Relaxed structures from a DFT study of a regular O atom near the interface of amorphous HfO2 on amorphous InGaZn4O7

They can include metastable forms and reference structures, such as a clean host or a free molecule. Learned potentials proposed many of the starting structures, and made any amorphous part.

A reaction's end (Ga11HHf40In11O157Zn44, charge +1), relaxed in r2SCAN:
264
Lattice="11 0 0 0 11 0 0 0 26.5684" pbc="T T T"
O 4.388 8.639 0.11
O 2.959 6.485 0.637
O 10.944 7.149 0.56
In 1.474 2.558 0.858
O 6.759 8.997 0.916
O 9.702 9.529 0.884
Zn 7.335 7.143 1.124
Zn 0.123 10.832 1.065
O 6.169 5.588 1.327
O 1.873 10.01 1.33
Zn 2.856 8.391 1.416
O 5.175 0.005 1.538
Zn 5.896 1.824 1.451
O 1.283 4.517 1.474
In 7.969 10.537 1.6
O 10.852 1.606 2.026
Zn 4.407 6.026 1.965
Zn 3.315 0.079 2.122
Zn 10.154 7.945 2.189
O 7.785 1.467 2.324
O 2.622 1.875 2.473
Zn 5.527 9.158 2.511
O 5.385 3.279 2.59
O 8.892 4.147 2.67
Zn 6.919 4.393 2.698
Ga 9.289 2.383 2.78
O 8.413 7.277 2.79
O 4.216 7.824 2.85
Zn 1.459 5.194 3.229
O 3.441 5.439 3.611
O 7.038 9.966 3.583
Zn 0.977 1.855 3.719
In 3.724 3.231 3.747
O 0.098 6.517 3.652
O 10.267 9.185 3.9
O 3.968 10.577 3.977
In 9.035 5.724 4.122
Zn 5.764 0.242 4.365
O 1.709 3.541 4.434
O 9.948 1.88 4.512
Zn 8.201 8.708 4.471
O 7.087 4.88 4.628
Ga 3.625 7.069 4.58
O 2.184 8.354 4.568
Zn 10.142 10.946 4.712
Ga 0.397 7.96 4.768
O 5.011 2.053 5.025
O 1.27 0.303 5.073
Ga 2.736 10.034 5.16
Zn 6.358 3.352 5.452
O 8.263 7.202 5.672
O 5.047 7.384 5.7
Zn 1.028 4.687 5.919
O 10.033 4.955 5.858
Zn 9.546 3.064 6.099
Zn 6.516 6.138 6.09
O 8.885 10.375 6.08
O 2.357 6.081 6.284
O 5.994 10.833 6.368
Ga 1.178 1.337 6.634
O 0.077 7.929 6.569
O 7.752 2.406 6.717
Zn 4.66 1.29 6.76
Zn 5.357 8.975 6.753
Ga 7.675 0.49 6.901
O 0.447 2.978 6.905
O 5.327 4.486 6.859
O 3.302 9.497 6.871
In 9.456 6.558 7.318
O 2.843 1.122 7.404
Zn 10.173 9.546 7.358
Zn 3.691 5.275 7.471
Zn 1.977 7.63 7.544
O 0.119 0.253 7.688
O 7.61 5.511 7.956
In 6.553 3.637 8.39
O 6.338 8.329 8.367
O 5.222 1.985 8.503
Ga 2.666 10.434 8.461
O 7.715 0.23 8.711
Zn 0.647 3.858 8.695
O 10.704 5.556 8.707
O 9.407 8.35 8.744
O 1.491 9.04 8.842
O 2.606 4.117 8.88
O 3.502 6.875 8.852
Zn 3.308 2.325 9.21
Ga 0.244 0.874 9.427
Zn 4.628 8.338 9.473
Zn 5.727 0.499 9.608
In 6.718 6.435 9.593
O 4.186 10.223 9.604
O 2.045 0.743 9.835
O 10.685 2.554 9.763
In 7.724 9.306 9.797
O 5.328 4.87 10.03
Zn 8.24 1.33 10.282
In 10.975 8.872 10.298
O 7.337 3.105 10.361
In 3.278 5.489 10.437
Ga 10.29 5.888 10.437
O 10.144 10.781 10.351
O 8.435 6.114 10.849
O 6.039 7.936 10.886
O 4.068 2.059 11.057
O 0.558 7.051 11.1
O 6.887 10.922 11.058
Zn 5.559 3.334 11.35
Zn 8.413 4.258 11.545
O 8.928 8.817 11.506
In 3.313 10.964 11.547
Zn 10.789 2.596 11.719
O 10.407 4.509 11.675
O 1.588 9.763 11.948
O 9.065 1.559 12.044
O 2.276 4.568 12.058
O 3.717 6.826 12.148
Zn 2.09 7.94 12.209
Zn 9.454 10.585 12.211
Zn 2.734 2.655 12.375
Zn 8.325 7.323 12.552
Ga 5.174 7.894 12.592
O 4.676 9.677 12.594
O 1.019 1.777 12.941
Zn 6.358 10.681 12.902
Zn 0.565 5.447 13.011
O 5.133 3.988 13.169
O 3.672 0.891 13.525
Ga 8.136 2.194 13.529
O 8.14 4.037 13.473
O 6.554 6.983 13.489
O 6.441 1.556 13.644
Zn 3.48 5.154 13.579
Zn 0.999 10.808 13.705
O 1.411 7.102 13.802
O 9.554 6.543 13.873
O 10.19 9.843 13.858
Zn 6.478 5.029 13.991
O 7.129 9.555 14.315
O 2.977 3.207 14.38
Zn 10.725 8.016 14.361
O 0.011 4.246 14.548
O 9.333 1.231 14.586
Zn 4.043 10.222 14.611
Hf 4.798 2.251 14.672
O 4.495 8.21 14.79
Hf 1.165 2.67 14.928
O 2.119 9.719 14.951
H 9.304 1.933 15.286
Hf 9.304 5.092 15.322
O 3.139 5.747 15.431
Hf 8.747 10.236 15.364
Hf 2.546 7.687 15.481
Hf 6.526 7.799 15.544
O 0.847 0.882 15.64
O 7.278 5.647 15.687
O 4.828 0.722 16.036
O 8.771 3.233 16.006
O 5.09 3.745 16.122
O 8.458 8.226 16.102
O 0.617 7.796 16.204
O 7.693 0.564 16.508
O 10.24 9.885 16.628
O 1.776 3.322 16.781
Hf 1.271 10.293 16.904
O 5.432 6.679 17.038
O 5.934 9.177 16.986
Hf 3.338 4.621 17.108
O 9.72 5.879 17.116
O 2.881 8.833 17.225
Hf 6.508 4.91 17.544
Hf 10.097 7.928 17.512
Hf 5.93 0.147 17.613
Hf 8.725 2.09 17.629
O 2.032 0.69 18.069
O 2.923 6.274 18.238
Hf 4.492 8.069 18.178
O 10.291 0.938 18.294
O 10.231 3.453 18.352
Hf 0.976 2.29 18.501
O 7.34 3.233 18.457
O 4.844 4.441 18.555
O 0.352 9.329 18.697
O 7.672 6.027 18.835
O 8.717 8.769 18.897
O 4.803 9.998 18.935
O 7.62 0.62 18.952
O 5.145 1.611 19.203
O 2.343 3.838 19.156
O 0.147 6.727 19.181
Hf 9.547 5.165 19.27
Hf 9.399 10.631 19.636
O 5.596 7.517 19.831
Hf 1.829 5.724 20.015
Hf 4.191 3.293 20.112
Hf 7.655 7.742 20.282
Hf 1.136 8.905 20.449
Hf 4.407 0.069 20.543
O 0.765 2.021 20.506
Hf 7.237 2.134 20.523
O 8.655 3.792 20.623
O 2.736 7.602 20.577
O 2.443 10.406 20.598
O 9.074 1.276 20.835
O 0 4.722 20.761
O 9.011 6.511 20.976
O 5.871 3.569 21.136
O 10.904 10.439 21.084
O 3.409 1.737 21.247
O 3.484 5.007 21.198
O 8.371 9.617 21.284
O 6.213 0.557 21.407
Hf 10.199 2.837 21.543
Hf 4.68 7.464 21.683
Hf 1.646 0.791 21.929
O 4.723 9.53 21.875
O 10.979 8.062 22.064
O 6.719 8.056 22.151
O 1.38 5.995 22.341
Hf 10.195 5.955 22.521
O 5.71 5.973 22.625
O 7.619 2.504 22.707
Hf 6.603 10.087 22.737
O 1.641 3.212 22.894
Hf 9.908 9.937 22.887
O 10.849 1.205 22.954
Hf 6.49 4.164 23.043
O 1.646 9.782 23.042
Hf 2.849 4.665 23.126
O 10.26 3.991 23.224
O 3.559 7.409 23.371
O 8.24 5.537 23.465
Hf 1.526 7.755 23.495
O 8.287 10.94 23.577
O 4.57 3.553 23.655
O 8.847 8.32 23.782
O 2.377 1.027 23.857
Hf 7.109 7.146 24.105
O 5.702 0.626 24.239
Hf 0.49 2.493 24.532
O 10.928 6.762 24.487
O 6.061 8.944 24.502
Hf 7.708 1.556 24.669
O 2.428 5.732 24.822
O 10.78 9.73 24.77
Hf 4.058 1.937 24.884
Zn 9.116 4.193 24.935
O 7.181 3.635 25.015
O 9.513 2.132 25.105
Hf 1.853 10.46 25.093
O 5.603 6.137 25.234
O 2.114 8.429 25.328
Hf 3.909 7.18 25.458
O 2.373 2.992 25.574
Hf 9.841 8.15 25.669
O 3.669 0.091 25.825
O 10.955 4.154 25.751
O 8.174 7.064 25.918
O 0.796 0.942 26.067
Hf 5.554 10.22 26.079
O 7.271 0.421 26.328
Zn 5.906 4.445 26.302
O 5.11 2.646 26.401
Hf 1.086 5.683 26.407

A reaction's end (Ga11HHf40In11O157Zn44, charge +1), relaxed in r2SCAN:
264
Lattice="11 0 0 0 11 0 0 0 26.5684" pbc="T T T"
O 4.394 8.636 0.142
O 10.958 7.129 0.553
O 2.964 6.484 0.658
In 1.485 2.52 0.858
O 6.784 8.979 0.903
O 9.721 9.506 0.873
Zn 7.349 7.118 1.111
Zn 0.16 10.795 1.052
O 6.184 5.559 1.316
Zn 5.909 1.806 1.435
O 1.301 4.484 1.48
Zn 2.863 8.373 1.451
O 1.871 9.976 1.462
O 5.181 10.989 1.534
In 7.994 10.522 1.584
O 10.869 1.575 2.025
Zn 4.43 6.009 1.966
Zn 3.334 0.057 2.156
Zn 10.173 7.932 2.179
O 7.803 1.447 2.32
O 2.635 1.856 2.482
Zn 5.548 9.136 2.49
O 5.409 3.253 2.59
O 8.917 4.127 2.659
Zn 6.942 4.37 2.681
Ga 9.309 2.362 2.769
O 8.432 7.254 2.781
O 4.247 7.801 2.867
Zn 1.476 5.17 3.231
O 3.458 5.417 3.609
O 7.056 9.946 3.572
Zn 0.992 1.831 3.721
In 3.741 3.211 3.741
O 0.117 6.498 3.654
O 10.267 9.164 3.907
O 3.988 10.566 4.009
In 9.061 5.7 4.112
Zn 5.791 0.221 4.364
O 1.726 3.517 4.447
Zn 8.21 8.667 4.434
O 9.963 1.868 4.508
O 7.114 4.864 4.614
Ga 3.635 7.049 4.582
O 2.195 8.339 4.566
Zn 10.139 10.931 4.704
Ga 0.408 7.945 4.768
O 5.032 2.037 5.022
O 1.27 0.283 5.089
Ga 2.738 10.017 5.167
Zn 6.374 3.339 5.43
O 8.282 7.185 5.667
O 5.055 7.364 5.709
Zn 1.048 4.664 5.923
O 10.054 4.941 5.862
Zn 9.562 3.048 6.094
Zn 6.538 6.124 6.071
O 8.901 10.388 6.098
O 2.369 6.076 6.265
O 6.006 10.815 6.371
Ga 1.182 1.321 6.646
O 0.095 7.925 6.577
O 7.768 2.396 6.718
Zn 5.37 8.963 6.737
Zn 4.67 1.273 6.751
O 5.369 4.487 6.844
Ga 7.681 0.479 6.927
O 0.448 2.96 6.928
O 3.285 9.464 6.885
In 9.477 6.545 7.313
O 2.855 1.103 7.403
Zn 3.718 5.264 7.423
Zn 10.174 9.542 7.351
Zn 2.008 7.645 7.53
O 0.141 0.238 7.725
O 7.648 5.495 7.962
In 6.606 3.612 8.362
O 6.353 8.317 8.354
O 5.241 1.991 8.478
Ga 2.661 10.431 8.469
O 7.703 0.23 8.738
Zn 0.661 3.858 8.712
O 10.702 5.549 8.736
O 2.625 4.111 8.824
O 3.534 6.872 8.815
O 9.403 8.358 8.75
O 1.505 9.024 8.883
Zn 3.332 2.33 9.184
Zn 4.632 8.35 9.44
Ga 0.244 0.892 9.453
Zn 5.753 0.534 9.622
In 6.723 6.432 9.572
O 4.204 10.235 9.591
O 2.047 0.751 9.841
O 10.689 2.571 9.816
In 7.703 9.311 9.798
O 5.367 4.848 10.007
O 7.384 3.041 10.336
In 10.936 8.902 10.284
Zn 8.301 1.289 10.409
In 3.322 5.483 10.382
O 10.094 10.832 10.376
Ga 10.254 5.899 10.451
O 8.399 6.089 10.877
O 6.029 7.937 10.868
O 4.108 2.046 11.018
O 6.909 10.949 11.092
O 0.457 7.096 11.151
Zn 5.589 3.325 11.315
Zn 8.41 4.198 11.504
O 8.886 8.804 11.521
In 3.329 10.964 11.523
O 10.367 4.524 11.721
Zn 10.808 2.614 11.766
O 2.305 4.53 11.923
O 1.579 9.798 11.947
O 3.655 6.87 12.109
Zn 2.014 7.955 12.184
Zn 9.407 10.546 12.241
O 9.13 1.534 12.284
Zn 2.78 2.667 12.355
Zn 8.192 7.314 12.566
Ga 5.126 7.927 12.552
O 4.699 9.719 12.588
Zn 6.392 10.711 12.938
O 1.054 1.829 12.969
Zn 0.208 5.588 13.133
O 5.457 3.868 13.182
H 7.046 3.932 13.388
O 8.059 3.965 13.449
O 3.748 0.95 13.475
Zn 3.032 5.317 13.532
O 6.409 6.985 13.506
Zn 1.033 10.889 13.698
O 6.596 1.487 13.844
O 1.401 7.057 13.797
Ga 8.328 2.132 13.861
O 9.534 6.641 13.878
O 10.219 9.962 13.888
O 2.986 3.3 14.311
O 7.216 9.548 14.291
Zn 10.737 8.127 14.384
Zn 5.775 5.282 14.463
Hf 4.843 2.256 14.616
O 10.832 4.248 14.645
Zn 4.069 10.302 14.632
O 4.512 8.315 14.822
O 2.152 9.746 14.901
Hf 1.165 2.751 14.956
O 9.37 1.513 15.222
Hf 9.223 5.284 15.443
O 3.201 5.829 15.389
Hf 8.782 10.323 15.407
Hf 2.585 7.783 15.481
O 1.041 0.93 15.606
Hf 6.539 7.927 15.564
O 7.259 5.938 15.657
O 5.15 3.929 15.934
O 4.78 0.787 16.057
O 8.517 8.354 16.147
O 8.174 3.75 16.218
O 0.645 7.871 16.166
O 7.55 0.47 16.541
O 10.317 9.998 16.616
O 1.849 3.406 16.772
Hf 1.346 10.369 16.912
O 5.358 6.608 17.034
Hf 3.394 4.72 17.117
O 5.906 9.152 17.053
O 9.801 6.042 17.172
O 2.893 8.855 17.228
Hf 8.728 2.069 17.264
Hf 6.619 4.748 17.44
Hf 10.16 8.054 17.53
Hf 5.856 0.137 17.685
O 1.991 0.792 18.1
O 10.231 3.544 18.082
Hf 4.482 7.984 18.216
O 10.196 1.047 18.279
O 2.955 6.296 18.285
O 7.26 2.934 18.364
Hf 0.917 2.382 18.514
O 4.874 4.264 18.455
O 0.373 9.444 18.669
O 7.674 5.86 18.77
O 8.765 8.724 18.926
O 7.541 0.396 18.99
O 4.743 9.939 18.983
O 5.108 1.537 19.227
O 2.315 3.865 19.205
Hf 9.559 5.145 19.223
O 0.269 6.89 19.296
Hf 9.38 10.655 19.592
O 5.637 7.467 19.841
Hf 4.18 3.264 20.096
Hf 1.83 5.718 20.098
Hf 7.668 7.746 20.312
Hf 7.217 2.04 20.365
O 8.655 3.692 20.419
Hf 1.093 8.831 20.411
O 0.647 2.044 20.511
Hf 4.365 0.019 20.578
O 2.764 7.609 20.607
O 2.405 10.368 20.58
O 10.962 4.715 20.736
O 9.007 1.177 20.857
O 8.986 6.454 20.946
O 5.888 3.478 21.105
O 10.887 10.393 21.074
O 3.343 1.722 21.198
O 3.56 5.029 21.188
O 8.355 9.564 21.29
O 6.178 0.551 21.437
Hf 10.043 2.787 21.58
Hf 4.692 7.42 21.686
Hf 1.589 0.769 21.862
O 4.71 9.485 21.905
O 10.959 8.022 22.067
O 6.713 8.025 22.169
O 1.405 5.976 22.312
Hf 10.205 5.944 22.5
O 5.738 5.923 22.645
O 7.819 2.557 22.664
Hf 6.593 10.075 22.738
O 1.718 3.269 22.95
Hf 9.891 9.9 22.867
O 10.842 1.196 22.953
Hf 6.534 4.107 22.985
O 1.641 9.751 23.013
Hf 2.94 4.699 23.142
O 10.294 3.986 23.212
O 8.267 5.519 23.441
O 3.566 7.321 23.369
Hf 1.537 7.739 23.478
O 4.616 3.513 23.635
O 8.287 10.919 23.571
O 2.374 1.018 23.796
O 8.84 8.293 23.786
Hf 7.106 7.107 24.107
O 5.725 0.615 24.233
Hf 0.534 2.497 24.508
O 10.951 6.745 24.474
O 6.053 8.916 24.513
Hf 7.75 1.538 24.665
O 10.785 9.699 24.748
Hf 4.066 1.912 24.863
Zn 9.135 4.175 24.914
O 2.449 5.705 24.854
O 7.184 3.609 24.977
Hf 1.85 10.455 25.021
O 9.54 2.124 25.109
O 5.599 6.135 25.257
O 2.145 8.434 25.298
Hf 3.911 7.182 25.479
O 2.397 2.944 25.592
O 10.978 4.134 25.745
Hf 9.851 8.121 25.654
O 3.668 0.057 25.783
O 8.194 7.015 25.912
O 0.816 0.907 26.053
Hf 5.56 10.205 26.074
O 7.286 0.412 26.322
Zn 5.911 4.421 26.273
O 5.12 2.621 26.385
Hf 1.1 5.654 26.419

A reaction's end (Ga11HHf40In11O157Zn44, charge +1), relaxed in HSE06:
264
Lattice="11 0 0 0 11 0 0 0 26.5684" pbc="T T T"
O 4.417 8.625 0.047
O 2.973 6.477 0.597
O 10.96 7.134 0.551
In 1.496 2.553 0.848
O 6.784 8.992 0.888
O 9.719 9.517 0.9
Zn 0.14 10.832 1.044
Zn 7.343 7.125 1.106
O 6.172 5.568 1.311
Zn 2.87 8.401 1.319
O 1.889 10.015 1.327
Zn 5.896 1.819 1.43
O 1.313 4.513 1.454
O 5.175 10.999 1.495
In 7.983 10.535 1.561
Zn 4.405 6.018 1.928
O 10.871 1.616 2.012
Zn 3.324 0.088 2.125
Zn 10.171 7.927 2.195
O 7.812 1.456 2.277
O 2.627 1.884 2.471
Zn 5.549 9.195 2.465
O 5.376 3.261 2.588
O 8.884 4.135 2.689
Zn 6.906 4.385 2.704
Ga 9.3 2.377 2.758
O 8.426 7.252 2.787
O 4.235 7.853 2.773
Zn 1.47 5.197 3.216
O 3.451 5.479 3.613
O 7.053 9.97 3.565
Zn 0.982 1.864 3.719
In 3.726 3.236 3.744
O 0.103 6.508 3.671
O 10.277 9.169 3.931
O 3.974 10.569 3.978
In 9.028 5.706 4.13
Zn 5.766 0.228 4.391
O 1.723 3.552 4.428
Zn 8.202 8.661 4.409
O 9.953 1.878 4.491
Ga 3.698 7.157 4.468
O 7.071 4.88 4.626
O 2.203 8.345 4.61
Zn 10.131 10.943 4.718
Ga 0.41 7.94 4.793
O 4.993 2.082 5.043
O 1.283 0.318 5.093
Ga 2.739 10.046 5.171
Zn 6.342 3.372 5.502
O 8.253 7.191 5.674
O 5.052 7.427 5.656
Zn 0.996 4.65 5.934
O 10.002 4.943 5.865
Zn 9.538 3.045 6.093
Zn 6.497 6.152 6.073
O 8.899 10.443 6.122
O 2.255 6.012 6.432
O 6.009 10.863 6.376
O 0.042 7.921 6.582
Ga 1.183 1.332 6.663
O 7.748 2.426 6.75
Zn 4.657 1.302 6.778
Zn 5.349 8.998 6.763
Ga 7.672 0.517 6.95
O 0.421 2.955 6.934
O 5.355 4.531 6.907
O 3.338 9.579 6.875
In 9.439 6.547 7.323
O 2.843 1.161 7.439
Zn 10.151 9.551 7.353
Zn 3.677 5.258 7.502
Zn 1.892 7.534 7.642
O 0.167 0.227 7.731
O 7.631 5.513 8.018
In 6.581 3.652 8.431
O 6.33 8.334 8.367
O 5.247 2.018 8.512
Ga 2.658 10.434 8.468
Zn 0.634 3.878 8.722
O 10.664 5.566 8.749
O 7.695 0.25 8.757
O 9.381 8.374 8.751
O 2.596 4.112 8.944
O 3.508 6.86 8.897
O 1.5 9.022 8.865
Zn 3.313 2.323 9.219
Ga 0.255 0.889 9.453
Zn 4.621 8.341 9.469
Zn 5.735 0.525 9.623
In 6.723 6.443 9.622
O 4.194 10.235 9.606
O 10.694 2.559 9.813
In 7.693 9.332 9.792
O 2.047 0.724 9.852
O 5.359 4.869 10.058
In 10.932 8.902 10.269
Zn 8.257 1.328 10.431
O 7.37 3.096 10.425
O 10.127 10.835 10.389
In 3.316 5.473 10.466
Ga 10.245 5.9 10.479
O 8.402 6.09 10.91
O 6.048 7.966 10.872
O 4.069 2.055 11.054
O 0.487 7.103 11.101
O 6.899 10.968 11.103
Zn 5.566 3.308 11.359
O 8.916 8.847 11.476
In 3.326 10.949 11.532
Zn 8.404 4.239 11.663
O 10.395 4.53 11.729
Zn 10.78 2.61 11.758
O 1.598 9.781 11.96
O 2.289 4.57 12.084
O 3.697 6.867 12.109
Zn 2.041 7.93 12.184
Zn 9.437 10.57 12.239
O 9.106 1.552 12.291
Zn 2.746 2.64 12.41
Zn 8.259 7.396 12.531
Ga 5.147 7.927 12.57
O 4.703 9.713 12.603
O 1.013 1.813 12.98
Zn 0.603 5.41 13.04
Zn 6.367 10.758 12.954
O 5.124 3.976 13.169
O 6.522 7.019 13.436
O 3.713 0.91 13.467
O 8.155 4.042 13.612
Zn 3.472 5.102 13.615
Zn 1.047 10.835 13.701
O 6.548 1.602 13.82
Ga 8.312 2.176 13.847
O 1.39 7.085 13.798
O 9.521 6.686 13.876
O 10.192 9.95 13.901
Zn 6.434 5.094 13.951
Zn 10.766 8.109 14.349
O 7.177 9.564 14.289
O 2.933 3.179 14.42
O 10.908 4.253 14.611
Zn 4.039 10.228 14.61
Hf 4.781 2.22 14.676
O 4.497 8.192 14.76
O 2.149 9.682 14.916
Hf 1.097 2.66 14.978
Hf 9.263 5.279 15.246
O 9.304 1.517 15.254
O 3.132 5.733 15.44
Hf 8.749 10.275 15.405
Hf 2.565 7.682 15.459
Hf 6.503 7.84 15.538
O 0.971 0.829 15.608
H 7.383 3.422 15.615
O 7.232 5.841 15.613
O 4.725 0.685 16.035
O 5.152 3.731 16.063
O 8.451 8.309 16.133
O 8.093 3.667 16.217
O 0.627 7.878 16.183
O 7.484 0.445 16.495
O 10.246 9.933 16.671
O 1.79 3.305 16.792
Hf 1.295 10.255 16.89
O 5.854 9.125 17.008
Hf 3.361 4.603 17.113
O 9.72 5.951 17.055
O 5.412 6.612 17.054
O 2.892 8.784 17.208
Hf 8.692 1.929 17.392
Hf 6.562 4.834 17.493
Hf 10.107 7.951 17.51
Hf 5.818 0.099 17.639
O 1.955 0.682 18.084
O 10.186 3.447 18.063
Hf 4.471 7.976 18.201
O 10.222 0.964 18.307
O 2.944 6.228 18.257
O 7.314 3.032 18.419
Hf 0.917 2.289 18.49
O 4.874 4.337 18.508
O 0.375 9.298 18.7
O 7.705 5.92 18.795
O 7.625 0.519 18.894
O 8.74 8.712 18.912
O 4.755 9.916 18.983
O 0.165 6.663 19.142
O 5.107 1.529 19.188
O 2.338 3.808 19.151
Hf 9.588 5.096 19.181
Hf 9.381 10.603 19.63
O 5.63 7.447 19.832
Hf 1.823 5.683 20.02
Hf 4.189 3.255 20.091
Hf 7.679 7.677 20.274
Hf 7.253 2.088 20.391
O 0.693 2.014 20.5
O 8.682 3.705 20.484
Hf 1.155 8.893 20.454
Hf 4.411 0.031 20.569
O 2.751 7.576 20.564
O 2.445 10.39 20.629
O 10.991 4.657 20.712
O 9.031 1.188 20.851
O 9.024 6.432 20.936
O 5.887 3.489 21.104
O 10.906 10.412 21.075
O 3.395 1.715 21.221
O 3.498 4.958 21.18
O 8.382 9.56 21.28
O 6.233 0.526 21.378
Hf 10.109 2.777 21.561
Hf 4.71 7.437 21.674
Hf 1.626 0.801 21.902
O 4.755 9.49 21.887
O 10.991 8.014 22.041
O 6.744 8.007 22.135
O 1.388 5.953 22.303
Hf 10.213 5.92 22.476
O 5.725 5.933 22.617
O 7.748 2.535 22.667
Hf 6.658 10.051 22.689
O 1.67 3.177 22.899
Hf 9.942 9.906 22.886
O 10.85 1.179 22.961
Hf 6.51 4.119 22.991
O 1.592 9.747 23.031
Hf 2.871 4.631 23.107
O 10.285 3.977 23.2
O 3.565 7.372 23.344
O 8.262 5.519 23.433
Hf 1.535 7.713 23.477
O 4.585 3.522 23.624
O 8.316 10.918 23.553
O 2.394 0.989 23.824
O 8.869 8.303 23.781
Hf 7.136 7.12 24.095
O 5.734 0.636 24.219
Hf 0.504 2.48 24.526
O 10.946 6.747 24.473
O 6.11 8.937 24.465
Hf 7.737 1.536 24.63
O 2.433 5.715 24.791
O 10.782 9.72 24.789
Hf 4.072 1.911 24.862
Zn 9.124 4.174 24.899
O 7.177 3.608 24.967
O 9.526 2.135 25.103
Hf 1.858 10.444 25.06
O 5.622 6.135 25.222
O 2.132 8.413 25.296
Hf 3.923 7.158 25.42
O 2.386 2.964 25.564
O 10.974 4.143 25.733
Hf 9.858 8.13 25.662
O 3.69 0.062 25.773
O 8.198 7.034 25.907
Hf 5.582 10.209 26.034
O 0.82 0.934 26.05
O 7.296 0.404 26.292
Zn 5.92 4.428 26.267
O 5.108 2.637 26.381
Hf 1.097 5.668 26.382
